Relaxed structures from a DFT study of these cases:
- a 2-atom Ir cluster on bare β-Si3N4(0001)
- a single Ir adatom on bare β-Si3N4(0001)
- a 3-atom Ir cluster on bare β-Si3N4(0001)
- a 4-atom Ir cluster on bare β-Si3N4(0001)
- a 5-atom Ir cluster on bare β-Si3N4(0001)
- a 6-atom Ir cluster on bare β-Si3N4(0001)

They can include metastable forms and reference structures, such as a clean host or a free molecule. Learned potentials proposed many of the starting structures, and made any amorphous part.

A slab (H18Ir4N60Si45, net moment 2 μB), relaxed in rev-vdW-DF2 with the first 60 atoms held:
127
Lattice="13.1581 0 0 -6.5791 11.3953 0 0 0 25.8" pbc="T T F"
H 10.907 0.976 2
H 6.859 1.36 2
H 1.971 1.461 2
H 4.328 4.775 2
H 0.28 5.159 2
H 8.55 5.26 2
H -2.251 8.573 2
H 6.859 8.957 2
H 1.971 9.058 2
H 4.547 1.866 2.36
H -0.658 2.726 2.36
H 9.269 3.005 2.36
H -2.032 5.664 2.36
H 5.922 6.525 2.36
H 2.69 6.803 2.36
H 4.547 9.463 2.36
H -0.657 10.323 2.36
H -3.889 10.601 2.36
N 8.772 0 3.197
Si 10.487 0.212 3.197
Si 7.731 1.379 3.197
Si 1.52 2.207 3.197
N -0.204 2.392 3.197
N 4.609 2.426 3.197
N 8.752 2.779 3.197
N 2.193 3.798 3.197
Si 3.908 4.011 3.197
Si 1.152 5.177 3.197
Si 8.099 6.006 3.197
N -1.97 6.225 3.197
N 6.376 6.19 3.197
N 2.173 6.577 3.197
N -4.386 7.597 3.197
Si -2.672 7.809 3.197
Si 7.731 8.975 3.197
Si 1.52 9.804 3.197
N -0.204 9.989 3.197
N 4.609 10.023 3.197
N -4.406 10.375 3.197
N 4.386 0 4.649
N 10.985 1.02 4.649
N 1.97 1.372 4.649
N 6.782 1.406 4.649
Si 5.059 1.591 4.649
Si -1.152 2.42 4.649
Si 9.251 3.586 4.649
N -2.193 3.798 4.649
N 4.406 4.818 4.649
N 0.203 5.205 4.649
N 8.549 5.171 4.649
Si -1.52 5.39 4.649
Si 5.427 6.218 4.649
Si 2.672 7.384 4.649
N 4.386 7.597 4.649
N -2.173 8.617 4.649
N 1.97 8.969 4.649
N 6.782 9.003 4.649
Si 5.059 9.188 4.649
Si -1.152 10.017 4.649
Si -3.908 11.183 4.649
N 8.778 0.004 6.14
Si 10.505 0.196 6.091
Si 7.735 1.394 6.09
Si 1.477 2.191 6.099
N -0.244 2.357 6.134
N 4.653 2.427 6.122
N 8.736 2.809 6.117
N 2.175 3.781 6.148
Si 3.904 3.993 6.083
Si 1.15 5.198 6.12
Si 8.085 6.004 6.083
N 6.357 6.145 6.12
N -1.962 6.208 6.121
N 2.189 6.589 6.112
N -4.391 7.605 6.125
Si -2.656 7.795 6.113
Si 7.752 9.007 6.083
Si 1.508 9.802 6.107
N -0.22 9.984 6.104
N 4.664 10.024 6.122
N -4.417 10.433 6.147
N 4.274 4.87 7.546
N 2.041 8.999 7.537
N 4.38 0.029 7.62
N 10.918 1.016 7.581
N 6.799 1.304 7.575
N 1.967 1.426 7.616
N 10.955 3.796 7.616
N 0.22 5.219 7.584
N 8.617 5.21 7.554
Si -1.519 5.378 7.613
Si 5.424 6.186 7.642
Si 2.748 7.415 7.566
N 4.451 7.61 7.571
N -2.217 8.618 7.56
N 6.836 9.009 7.576
Si 5.095 9.204 7.649
Si -1.184 10.023 7.571
Si 5.073 1.625 7.664
Si -1.176 2.405 7.669
Si 9.236 3.572 7.651
Si -3.9 11.227 7.661
Si 7.968 1.377 8.825
Si 3.79 3.847 8.825
Si 7.899 6.102 8.807
Si 1.317 2.445 8.851
Si 7.933 8.971 8.857
N -0.137 10.027 8.942
Si 3.88 11.371 8.858
N 2.303 6.632 9.047
N -0.277 2.42 9.101
N 4.559 2.442 9.052
N 8.768 2.762 9.057
Si 1.088 5.404 9.108
N 6.309 6.12 9.076
N -1.955 6.233 9.094
Si -2.608 7.887 9.137
Si 1.541 9.663 9.082
N 4.654 9.97 9.091
N -4.295 10.335 9.141
N 8.75 7.521 9.217
N 2.128 3.902 9.315
N 2.217 11.332 9.32
Ir -0.648 8.819 10.406
Ir -0.549 6.365 10.461
Ir 1.742 7.851 10.516
Ir -2.847 9.696 10.526

A slab (H18Ir4N60Si45), relaxed in PBEsol with the first 60 atoms held:
127
Lattice="13.1581 0 0 -6.5791 11.3953 0 0 0 25.8" pbc="T T F"
H 10.907 0.976 2
H 6.859 1.36 2
H 1.971 1.461 2
H 4.328 4.775 2
H 0.28 5.159 2
H 8.55 5.26 2
H -2.251 8.573 2
H 6.859 8.957 2
H 1.971 9.058 2
H 4.547 1.866 2.36
H -0.658 2.726 2.36
H 9.269 3.005 2.36
H -2.032 5.664 2.36
H 5.922 6.525 2.36
H 2.69 6.803 2.36
H 4.547 9.463 2.36
H -0.657 10.323 2.36
H -3.889 10.601 2.36
N 8.772 0 3.197
Si 10.487 0.212 3.197
Si 7.731 1.379 3.197
Si 1.52 2.207 3.197
N -0.204 2.392 3.197
N 4.609 2.426 3.197
N 8.752 2.779 3.197
N 2.193 3.798 3.197
Si 3.908 4.011 3.197
Si 1.152 5.177 3.197
Si 8.099 6.006 3.197
N -1.97 6.225 3.197
N 6.376 6.19 3.197
N 2.173 6.577 3.197
N -4.386 7.597 3.197
Si -2.672 7.809 3.197
Si 7.731 8.975 3.197
Si 1.52 9.804 3.197
N -0.204 9.989 3.197
N 4.609 10.023 3.197
N -4.406 10.375 3.197
N 4.386 0 4.649
N 10.985 1.02 4.649
N 1.97 1.372 4.649
N 6.782 1.406 4.649
Si 5.059 1.591 4.649
Si -1.152 2.42 4.649
Si 9.251 3.586 4.649
N -2.193 3.798 4.649
N 4.406 4.818 4.649
N 0.203 5.205 4.649
N 8.549 5.171 4.649
Si -1.52 5.39 4.649
Si 5.427 6.218 4.649
Si 2.672 7.384 4.649
N 4.386 7.597 4.649
N -2.173 8.617 4.649
N 1.97 8.969 4.649
N 6.782 9.003 4.649
Si 5.059 9.188 4.649
Si -1.152 10.017 4.649
Si -3.908 11.183 4.649
N 8.767 0.005 6.139
Si 10.496 0.193 6.099
Si 7.745 1.412 6.086
Si 1.498 2.208 6.099
N -0.224 2.402 6.106
N 4.668 2.415 6.128
N 8.732 2.836 6.128
N 2.2 3.799 6.138
Si 3.929 3.982 6.086
Si 1.152 5.188 6.086
Si 8.063 6.003 6.086
N 6.336 6.144 6.128
N -1.918 6.238 6.115
N 2.137 6.615 6.115
N 8.77 7.591 6.137
Si -2.662 7.804 6.086
Si 7.742 8.994 6.099
Si 1.51 9.799 6.086
N -0.218 9.938 6.115
N 4.612 10.002 6.106
N -4.389 10.389 6.106
N 10.965 1.021 7.534
N 1.978 1.389 7.535
N 6.794 8.986 7.535
N 4.432 0.007 7.596
N 6.847 1.345 7.582
Si -1.212 2.458 7.557
N 10.934 3.837 7.595
N 4.319 4.792 7.581
N 0.199 5.074 7.561
N 8.57 5.259 7.581
Si -1.529 5.421 7.647
Si 2.65 7.362 7.647
N 4.37 7.552 7.597
N -2.285 8.687 7.561
N 2.086 9.031 7.561
Si 5.059 9.118 7.558
Si -1.122 10.01 7.647
Si -3.849 11.216 7.559
Si 5.114 1.594 7.662
Si 9.219 3.632 7.662
Si 5.403 6.168 7.662
Si 8.032 1.44 8.815
Si 3.809 3.72 8.815
Si 1.383 5.149 8.786
Si 7.894 6.235 8.816
Si -2.813 7.623 8.785
Si 1.43 10.02 8.785
N -0.281 2.35 9.021
N -2.016 6.243 9.037
N 2.182 6.528 9.037
N -0.164 10.023 9.036
N 4.688 9.98 9.02
N -4.406 10.465 9.025
Si 10.697 0.249 9.079
Si 1.446 2.009 9.08
N 4.628 2.358 9.086
N 8.8 2.832 9.086
N 6.306 6.202 9.087
Si 7.596 9.136 9.082
N 8.899 0.017 9.301
N 2.144 3.683 9.302
N 8.695 7.695 9.303
Ir 1.464 0.142 10.519
Ir 12.306 1.202 10.516
Ir 5.969 10.06 10.516
Ir 6.572 11.392 12.487

A slab (H18Ir4N60Si45), relaxed in rev-vdW-DF2 with the first 60 atoms held:
127
Lattice="13.1581 0 0 -6.5791 11.3953 0 0 0 25.8" pbc="T T F"
H 10.907 0.976 2
H 6.859 1.36 2
H 1.971 1.461 2
H 4.328 4.775 2
H 0.28 5.159 2
H 8.55 5.26 2
H -2.251 8.573 2
H 6.859 8.957 2
H 1.971 9.058 2
H 4.547 1.866 2.36
H -0.658 2.726 2.36
H 9.269 3.005 2.36
H -2.032 5.664 2.36
H 5.922 6.525 2.36
H 2.69 6.803 2.36
H 4.547 9.463 2.36
H -0.657 10.323 2.36
H -3.889 10.601 2.36
N 8.772 0 3.197
Si 10.487 0.212 3.197
Si 7.731 1.379 3.197
Si 1.52 2.207 3.197
N -0.204 2.392 3.197
N 4.609 2.426 3.197
N 8.752 2.779 3.197
N 2.193 3.798 3.197
Si 3.908 4.011 3.197
Si 1.152 5.177 3.197
Si 8.099 6.006 3.197
N -1.97 6.225 3.197
N 6.376 6.19 3.197
N 2.173 6.577 3.197
N -4.386 7.597 3.197
Si -2.672 7.809 3.197
Si 7.731 8.975 3.197
Si 1.52 9.804 3.197
N -0.204 9.989 3.197
N 4.609 10.023 3.197
N -4.406 10.375 3.197
N 4.386 0 4.649
N 10.985 1.02 4.649
N 1.97 1.372 4.649
N 6.782 1.406 4.649
Si 5.059 1.591 4.649
Si -1.152 2.42 4.649
Si 9.251 3.586 4.649
N -2.193 3.798 4.649
N 4.406 4.818 4.649
N 0.203 5.205 4.649
N 8.549 5.171 4.649
Si -1.52 5.39 4.649
Si 5.427 6.218 4.649
Si 2.672 7.384 4.649
N 4.386 7.597 4.649
N -2.173 8.617 4.649
N 1.97 8.969 4.649
N 6.782 9.003 4.649
Si 5.059 9.188 4.649
Si -1.152 10.017 4.649
Si -3.908 11.183 4.649
N 8.769 0.006 6.136
Si 10.499 0.193 6.105
Si 7.746 1.412 6.091
Si 1.496 2.206 6.106
N -0.226 2.398 6.113
N 4.669 2.413 6.134
N 8.734 2.837 6.133
N 2.199 3.798 6.137
Si 3.929 3.981 6.092
Si 1.153 5.19 6.091
Si 8.062 6.002 6.091
N 6.335 6.146 6.134
N -1.917 6.235 6.122
N 2.138 6.618 6.122
N 8.769 7.591 6.137
Si -2.662 7.802 6.091
Si 7.741 8.996 6.105
Si 1.508 9.799 6.091
N -0.221 9.937 6.122
N 4.616 10.001 6.112
N -4.389 10.392 6.112
N 10.963 1.013 7.549
N 1.976 1.392 7.549
N 6.798 8.989 7.549
N 4.431 0.007 7.604
N 6.85 1.345 7.591
Si -1.21 2.449 7.572
N 10.937 3.832 7.606
N 4.32 4.79 7.592
N 0.208 5.077 7.574
N 8.567 5.259 7.592
N 4.37 7.557 7.604
N -2.285 8.676 7.574
N 2.077 9.036 7.574
Si 5.062 9.125 7.572
Si -3.851 11.217 7.57
Si 5.117 1.594 7.671
Si 9.219 3.634 7.671
Si -1.52 5.416 7.659
Si 5.401 6.168 7.671
Si 2.648 7.371 7.659
Si -1.127 10.003 7.659
Si 8.012 1.448 8.85
Si 3.826 3.733 8.85
Si 1.372 5.162 8.822
Si 7.899 6.215 8.85
Si -2.794 7.625 8.822
Si 1.422 10.003 8.822
N -0.279 2.346 9.04
N 4.684 9.976 9.043
N -4.402 10.462 9.038
Si 10.686 0.244 9.099
Si 1.449 2.015 9.099
N 4.635 2.359 9.1
N 8.795 2.837 9.101
N -2.006 6.235 9.056
N 6.305 6.205 9.1
N 2.184 6.539 9.056
Si 7.603 9.132 9.098
N -0.176 10.014 9.056
N 8.883 0.017 9.317
N 2.151 3.692 9.316
N 8.702 7.686 9.317
Ir 1.48 0.149 10.554
Ir 12.29 1.196 10.553
Ir 5.975 10.037 10.558
Ir 0.006 0.005 12.543

A slab (H18Ir5N60Si45, net moment 1 μB), relaxed in r2SCAN+rVV10 with the first 60 atoms held:
128
Lattice="13.1581 0 0 -6.5791 11.3953 0 0 0 25.8" pbc="T T F"
H 10.907 0.976 2
H 6.859 1.36 2
H 1.971 1.461 2
H 4.328 4.775 2
H 0.28 5.159 2
H 8.55 5.26 2
H -2.251 8.573 2
H 6.859 8.957 2
H 1.971 9.058 2
H 4.547 1.866 2.36
H -0.658 2.726 2.36
H 9.269 3.005 2.36
H -2.032 5.664 2.36
H 5.922 6.525 2.36
H 2.69 6.803 2.36
H 4.547 9.463 2.36
H -0.657 10.323 2.36
H -3.889 10.601 2.36
N 8.772 0 3.197
Si 10.487 0.212 3.197
Si 7.731 1.379 3.197
Si 1.52 2.207 3.197
N -0.204 2.392 3.197
N 4.609 2.426 3.197
N 8.752 2.779 3.197
N 2.193 3.798 3.197
Si 3.908 4.011 3.197
Si 1.152 5.177 3.197
Si 8.099 6.006 3.197
N -1.97 6.225 3.197
N 6.376 6.19 3.197
N 2.173 6.577 3.197
N -4.386 7.597 3.197
Si -2.672 7.809 3.197
Si 7.731 8.975 3.197
Si 1.52 9.804 3.197
N -0.204 9.989 3.197
N 4.609 10.023 3.197
N -4.406 10.375 3.197
N 4.386 0 4.649
N 10.985 1.02 4.649
N 1.97 1.372 4.649
N 6.782 1.406 4.649
Si 5.059 1.591 4.649
Si -1.152 2.42 4.649
Si 9.251 3.586 4.649
N -2.193 3.798 4.649
N 4.406 4.818 4.649
N 0.203 5.205 4.649
N 8.549 5.171 4.649
Si -1.52 5.39 4.649
Si 5.427 6.218 4.649
Si 2.672 7.384 4.649
N 4.386 7.597 4.649
N -2.173 8.617 4.649
N 1.97 8.969 4.649
N 6.782 9.003 4.649
Si 5.059 9.188 4.649
Si -1.152 10.017 4.649
Si -3.908 11.183 4.649
N 8.773 0.019 6.141
Si 10.505 0.205 6.107
Si 7.757 1.423 6.077
Si 1.486 2.206 6.102
N -0.227 2.389 6.119
N 4.667 2.43 6.117
N 8.763 2.82 6.123
N 2.196 3.797 6.13
Si 3.914 3.986 6.066
Si 1.144 5.195 6.084
Si 8.078 6.003 6.077
N -1.944 6.21 6.107
N 6.347 6.153 6.111
N 2.144 6.614 6.112
N 8.763 7.587 6.111
Si -2.658 7.781 6.104
Si 7.747 8.976 6.089
Si 1.509 9.816 6.073
N -0.204 9.976 6.099
N 4.604 10.004 6.107
N -4.409 10.389 6.075
N 4.441 0.02 7.491
N 1.982 1.382 7.534
N 0.194 5.119 7.545
N 8.576 5.213 7.546
N -2.248 8.649 7.51
N 6.794 8.997 7.529
Si 5.066 9.105 7.537
Si -3.836 11.232 7.465
N 10.981 1.008 7.564
N 6.84 1.384 7.587
Si 5.116 1.573 7.586
Si -1.166 2.445 7.61
N -2.176 3.829 7.648
N 4.373 4.777 7.555
Si 5.422 6.184 7.629
Si 2.643 7.395 7.632
N 4.365 7.548 7.555
N 2.019 9.044 7.564
Si -1.17 9.967 7.583
Si 9.269 3.625 7.653
Si -1.547 5.474 7.689
Si 8.046 1.444 8.804
Si 3.76 3.845 8.803
Si 1.321 5.255 8.788
Si 7.931 6.174 8.789
Si 1.355 10.003 8.802
N -4.236 10.231 8.86
N 4.484 2.354 9.04
N 6.33 6.175 9.034
N -1.949 6.356 9.031
N 2.179 6.593 9.03
Si 7.653 8.957 9.049
N 4.595 9.885 9.018
N -0.255 10.044 9.037
Si 10.687 0.151 9.06
Si 1.579 2.036 9.13
N -0.172 2.315 9.07
N 8.824 2.815 9.065
Si -2.644 7.868 9.099
N 2.127 3.804 9.237
N 8.709 7.588 9.236
N 2.279 11.387 9.274
Ir -2.736 10.09 10.111
Ir -5.169 11.142 10.327
Ir 12.403 0.991 10.366
Ir 3.417 1.307 10.384
Ir 5.894 9.67 10.441

A slab (H18Ir5N60Si45, net moment 1 μB), relaxed in r2SCAN+rVV10 with the first 60 atoms held:
128
Lattice="13.1581 0 0 -6.5791 11.3953 0 0 0 25.8" pbc="T T F"
H 10.907 0.976 2
H 6.859 1.36 2
H 1.971 1.461 2
H 4.328 4.775 2
H 0.28 5.159 2
H 8.55 5.26 2
H -2.251 8.573 2
H 6.859 8.957 2
H 1.971 9.058 2
H 4.547 1.866 2.36
H -0.658 2.726 2.36
H 9.269 3.005 2.36
H -2.032 5.664 2.36
H 5.922 6.525 2.36
H 2.69 6.803 2.36
H 4.547 9.463 2.36
H -0.657 10.323 2.36
H -3.889 10.601 2.36
N 8.772 0 3.197
Si 10.487 0.212 3.197
Si 7.731 1.379 3.197
Si 1.52 2.207 3.197
N -0.204 2.392 3.197
N 4.609 2.426 3.197
N 8.752 2.779 3.197
N 2.193 3.798 3.197
Si 3.908 4.011 3.197
Si 1.152 5.177 3.197
Si 8.099 6.006 3.197
N -1.97 6.225 3.197
N 6.376 6.19 3.197
N 2.173 6.577 3.197
N -4.386 7.597 3.197
Si -2.672 7.809 3.197
Si 7.731 8.975 3.197
Si 1.52 9.804 3.197
N -0.204 9.989 3.197
N 4.609 10.023 3.197
N -4.406 10.375 3.197
N 4.386 0 4.649
N 10.985 1.02 4.649
N 1.97 1.372 4.649
N 6.782 1.406 4.649
Si 5.059 1.591 4.649
Si -1.152 2.42 4.649
Si 9.251 3.586 4.649
N -2.193 3.798 4.649
N 4.406 4.818 4.649
N 0.203 5.205 4.649
N 8.549 5.171 4.649
Si -1.52 5.39 4.649
Si 5.427 6.218 4.649
Si 2.672 7.384 4.649
N 4.386 7.597 4.649
N -2.173 8.617 4.649
N 1.97 8.969 4.649
N 6.782 9.003 4.649
Si 5.059 9.188 4.649
Si -1.152 10.017 4.649
Si -3.908 11.183 4.649
N 8.771 0.006 6.123
Si 10.507 0.193 6.108
Si 7.754 1.403 6.064
Si 1.504 2.212 6.091
N -0.22 2.391 6.093
N 4.662 2.425 6.112
N 8.738 2.829 6.128
N 2.199 3.804 6.12
Si 3.923 3.989 6.077
Si 1.162 5.194 6.075
Si 8.053 5.999 6.08
N -1.924 6.226 6.11
N 6.335 6.152 6.122
N 2.159 6.608 6.106
N 8.762 7.58 6.127
Si -2.672 7.789 6.071
Si 7.738 8.994 6.102
Si 1.504 9.802 6.073
N -0.221 9.947 6.109
N 4.62 10.006 6.113
N -4.39 10.386 6.096
N 10.945 1.031 7.547
N 2.028 1.406 7.506
N 6.83 1.386 7.545
N 0.221 5.098 7.55
N -2.295 8.66 7.533
N 2.04 9.005 7.536
N 6.806 8.989 7.542
Si -3.853 11.219 7.546
N 4.432 0.007 7.562
Si 5.088 1.594 7.629
Si -1.179 2.432 7.554
Si 9.26 3.644 7.612
N -2.201 3.826 7.598
N 4.328 4.811 7.559
N 8.555 5.231 7.582
Si -1.5 5.417 7.641
Si 2.662 7.369 7.635
N 4.378 7.593 7.618
Si 5.077 9.167 7.596
Si -1.163 9.989 7.623
Si 5.397 6.194 7.654
Si 7.951 1.338 8.784
Si 3.861 3.752 8.809
Si 1.399 5.16 8.779
Si 7.892 6.243 8.804
Si -2.798 7.621 8.778
Si 1.335 9.915 8.767
N -0.158 2.409 8.927
Si 1.517 2.042 9.047
N 4.664 2.382 9.05
N -2.008 6.241 9.013
N 2.175 6.546 9.015
N -0.245 9.952 9.028
N 4.711 10.093 9.034
N -4.345 10.457 9.001
Si 10.592 0.308 9.121
N 8.817 2.738 9.059
N 6.314 6.17 9.058
Si 7.645 9.172 9.074
N 2.206 11.318 9.197
N 2.206 3.717 9.27
N 8.711 7.684 9.267
Ir 6.106 10.268 10.432
Ir 1.663 0.249 10.541
Ir -0.788 1.411 10.52
Ir 10.194 2.212 10.455
Ir 0.129 0.119 12.448

A slab (H18Ir5N60Si45, net moment 1 μB), relaxed in r2SCAN+rVV10 with the first 60 atoms held:
128
Lattice="13.1581 0 0 -6.5791 11.3953 0 0 0 25.8" pbc="T T F"
H 10.907 0.976 2
H 6.859 1.36 2
H 1.971 1.461 2
H 4.328 4.775 2
H 0.28 5.159 2
H 8.55 5.26 2
H -2.251 8.573 2
H 6.859 8.957 2
H 1.971 9.058 2
H 4.547 1.866 2.36
H -0.658 2.726 2.36
H 9.269 3.005 2.36
H -2.032 5.664 2.36
H 5.922 6.525 2.36
H 2.69 6.803 2.36
H 4.547 9.463 2.36
H -0.657 10.323 2.36
H -3.889 10.601 2.36
N 8.772 0 3.197
Si 10.487 0.212 3.197
Si 7.731 1.379 3.197
Si 1.52 2.207 3.197
N -0.204 2.392 3.197
N 4.609 2.426 3.197
N 8.752 2.779 3.197
N 2.193 3.798 3.197
Si 3.908 4.011 3.197
Si 1.152 5.177 3.197
Si 8.099 6.006 3.197
N -1.97 6.225 3.197
N 6.376 6.19 3.197
N 2.173 6.577 3.197
N -4.386 7.597 3.197
Si -2.672 7.809 3.197
Si 7.731 8.975 3.197
Si 1.52 9.804 3.197
N -0.204 9.989 3.197
N 4.609 10.023 3.197
N -4.406 10.375 3.197
N 4.386 0 4.649
N 10.985 1.02 4.649
N 1.97 1.372 4.649
N 6.782 1.406 4.649
Si 5.059 1.591 4.649
Si -1.152 2.42 4.649
Si 9.251 3.586 4.649
N -2.193 3.798 4.649
N 4.406 4.818 4.649
N 0.203 5.205 4.649
N 8.549 5.171 4.649
Si -1.52 5.39 4.649
Si 5.427 6.218 4.649
Si 2.672 7.384 4.649
N 4.386 7.597 4.649
N -2.173 8.617 4.649
N 1.97 8.969 4.649
N 6.782 9.003 4.649
Si 5.059 9.188 4.649
Si -1.152 10.017 4.649
Si -3.908 11.183 4.649
Si 10.5 0.166 6.074
Si 7.732 1.359 6.08
Si 1.492 2.205 6.085
N -0.246 2.353 6.128
N 4.669 2.434 6.117
N 8.742 2.768 6.085
N 2.195 3.793 6.135
Si 3.932 4.007 6.091
Si 1.182 5.205 6.093
Si 8.057 6.027 6.066
N -1.97 6.208 6.077
N 6.345 6.156 6.105
N 2.199 6.597 6.107
N -4.39 7.613 6.101
Si -2.679 7.796 6.085
Si 7.747 9.011 6.077
Si 1.497 9.785 6.109
N -0.222 10 6.111
N 4.663 10.003 6.126
N -4.416 10.431 6.118
N 2.196 11.377 6.127
N 8.622 5.206 7.442
Si 9.196 3.608 7.527
N 0.211 5.207 7.522
Si -1.489 5.336 7.475
N -2.173 8.579 7.523
N 1.995 8.984 7.547
N 4.38 0.031 7.592
N 10.873 0.993 7.57
N 1.979 1.446 7.578
N 6.836 1.368 7.598
N 10.949 3.756 7.64
N 4.308 4.875 7.566
Si 2.75 7.406 7.576
N 4.454 7.574 7.639
N 6.845 8.929 7.555
Si -1.206 10.026 7.572
Si 5.068 1.621 7.656
Si -1.167 2.323 7.653
Si 5.519 6.183 7.692
Si 5.124 9.162 7.656
Si -3.923 11.217 7.654
Si 8.006 1.417 8.832
Si 1.314 2.415 8.816
Si 3.762 3.829 8.787
Si -5.138 8.977 8.787
Si 3.821 11.299 8.806
N -2.063 6.102 8.936
N 4.545 2.444 9.024
Si 8.186 5.952 8.979
N 6.543 6.103 9.006
N 2.149 6.627 8.996
N -0.289 9.925 9.028
N -4.359 10.367 9.03
N -0.276 2.368 9.066
N 8.81 2.846 9.059
Si 0.988 5.337 9.095
Si -2.546 7.841 9.058
Si 1.416 9.58 9.095
N 4.658 9.963 9.058
N -4.281 7.58 9.248
N 2.096 3.88 9.277
N 2.162 11.324 9.294
Ir 10.135 4.543 9.793
Ir -0.814 6.082 10.511
Ir 1.32 7.658 10.471
Ir -0.95 8.724 10.516
Ir -0.144 7.435 12.457

A slab (H18Ir5N60Si45, net moment 1 μB), relaxed in r2SCAN+rVV10 with the first 60 atoms held:
128
Lattice="13.1581 0 0 -6.5791 11.3953 0 0 0 25.8" pbc="T T F"
H 10.907 0.976 2
H 6.859 1.36 2
H 1.971 1.461 2
H 4.328 4.775 2
H 0.28 5.159 2
H 8.55 5.26 2
H -2.251 8.573 2
H 6.859 8.957 2
H 1.971 9.058 2
H 4.547 1.866 2.36
H -0.658 2.726 2.36
H 9.269 3.005 2.36
H -2.032 5.664 2.36
H 5.922 6.525 2.36
H 2.69 6.803 2.36
H 4.547 9.463 2.36
H -0.657 10.323 2.36
H -3.889 10.601 2.36
N 8.772 0 3.197
Si 10.487 0.212 3.197
Si 7.731 1.379 3.197
Si 1.52 2.207 3.197
N -0.204 2.392 3.197
N 4.609 2.426 3.197
N 8.752 2.779 3.197
N 2.193 3.798 3.197
Si 3.908 4.011 3.197
Si 1.152 5.177 3.197
Si 8.099 6.006 3.197
N -1.97 6.225 3.197
N 6.376 6.19 3.197
N 2.173 6.577 3.197
N -4.386 7.597 3.197
Si -2.672 7.809 3.197
Si 7.731 8.975 3.197
Si 1.52 9.804 3.197
N -0.204 9.989 3.197
N 4.609 10.023 3.197
N -4.406 10.375 3.197
N 4.386 0 4.649
N 10.985 1.02 4.649
N 1.97 1.372 4.649
N 6.782 1.406 4.649
Si 5.059 1.591 4.649
Si -1.152 2.42 4.649
Si 9.251 3.586 4.649
N -2.193 3.798 4.649
N 4.406 4.818 4.649
N 0.203 5.205 4.649
N 8.549 5.171 4.649
Si -1.52 5.39 4.649
Si 5.427 6.218 4.649
Si 2.672 7.384 4.649
N 4.386 7.597 4.649
N -2.173 8.617 4.649
N 1.97 8.969 4.649
N 6.782 9.003 4.649
Si 5.059 9.188 4.649
Si -1.152 10.017 4.649
Si -3.908 11.183 4.649
Si -2.693 7.76 6.047
N 8.796 0.028 6.101
Si 10.517 0.202 6.122
Si 7.764 1.409 6.071
Si 1.483 2.19 6.112
N -0.235 2.385 6.11
N 4.69 2.448 6.113
N 8.739 2.84 6.122
N 2.205 3.779 6.125
Si 3.923 3.992 6.079
Si 1.165 5.17 6.066
Si 8.055 5.998 6.076
N 6.323 6.147 6.131
N -1.933 6.212 6.107
N 2.139 6.612 6.127
N 8.74 7.579 6.081
Si 7.747 8.99 6.093
Si 1.538 9.836 6.098
N -0.19 9.968 6.076
N 4.644 10.004 6.128
N -4.4 10.4 6.109
N -2.306 8.654 7.414
N 4.454 0.049 7.472
N 0.214 5.008 7.517
Si -1.226 9.979 7.461
Si -3.809 11.233 7.527
N 10.945 1.026 7.575
N 6.855 1.303 7.56
N 1.97 1.369 7.564
Si 5.148 1.612 7.611
Si -1.221 2.454 7.569
N 4.282 4.832 7.588
N 8.606 5.261 7.56
Si -1.489 5.447 7.641
Si 2.6 7.453 7.629
N 4.341 7.576 7.648
N 6.847 9.009 7.572
N 2.061 9.104 7.567
Si 5.087 9.143 7.596
Si 9.23 3.629 7.657
N -2.209 3.862 7.651
Si 5.396 6.196 7.662
Si 8.036 1.398 8.79
Si 3.834 3.731 8.804
Si 1.327 5.165 8.765
Si 7.943 6.241 8.778
N -0.213 2.374 8.978
N 4.628 2.356 9.031
N 8.76 2.808 9.037
N 6.354 6.226 9.038
N -1.653 6.449 9.006
N 1.815 6.723 9.016
Si -2.565 7.866 8.977
N -0.349 9.871 8.971
Si 1.486 2.032 9.131
Si 7.805 9.075 9.061
Si 1.471 9.775 9.101
N 4.672 9.982 9.067
N -4.026 10.313 9.069
Si 10.645 0.28 9.174
N -4.344 7.627 9.237
N 2.181 3.765 9.284
N 2.228 11.367 9.312
Ir 0.062 8.009 9.535
Ir -2.14 9.854 9.999
Ir -0.54 1.015 10.312
Ir 6.139 10.03 10.331
Ir 2.025 0.178 10.461
